Relaxed structures: P-3m1 CaMg2As2(0001) on Fm-3m Xe(111)

1 cell of CaMg2As2(0001) on 1 of Xe(111), with [1-210] along [10-1]; the film is strained by −0.2% and −0.2% in the plane and +0.1% along its normal. The learned potential PET-MAD placed the film on the substrate, for up to three pairs of terminations. DFT then relaxed up to 6 Å on each side of the interface, with the rest of the substrate held and the rest of the film rigid, and the same atoms of each slab alone.

The interface (6 As, 3 Ca, 6 Mg and 6 Xe atoms), relaxed in r2SCAN+rVV10:
21
Lattice="4.3282 0 0 -2.1641 3.7483 0 0 0 53.76" pbc="T T F"
Xe 2.156 1.24 6.739
Xe -0.012 2.498 10.352
Xe 0 0 13.963
Xe 2.164 1.249 17.497
Xe -0.09 2.526 21.079
Xe 4.226 0.009 24.615
Mg 4.218 0.007 27.969
As 2.054 1.256 28.585
Ca -0.11 2.503 30.408
As 4.218 0.001 32.168
Mg 2.054 1.251 32.98
Mg 4.218 0.002 34.884
As 2.054 1.251 35.704
Ca -0.11 2.5 37.486
As 4.218 0.002 39.268
Mg 2.054 1.251 40.087
Mg 4.218 0.002 41.992
As 2.054 1.251 42.811
Ca -0.112 2.506 44.562
As 4.214 0.002 46.397
Mg 2.049 1.251 47.021

The strained slab of P-3m1 CaMg2As2(0001) alone (6 As, 3 Ca and 6 Mg atoms), relaxed in r2SCAN+rVV10:
15
Lattice="4.3282 0 0 -2.1641 3.7483 0 0 0 33.6" pbc="T T F"
Mg 4.213 0.008 7.265
As 2.05 1.256 7.893
Ca -0.109 2.501 9.725
As 4.22 0.001 11.477
Mg 2.054 1.251 12.294
Mg 4.218 0.002 14.199
As 2.054 1.251 15.018
Ca -0.11 2.5 16.8
As 4.218 0.002 18.582
Mg 2.054 1.251 19.402
Mg 4.218 0.002 21.306
As 2.054 1.251 22.125
Ca -0.112 2.506 23.876
As 4.214 0.002 25.712
Mg 2.049 1.251 26.335
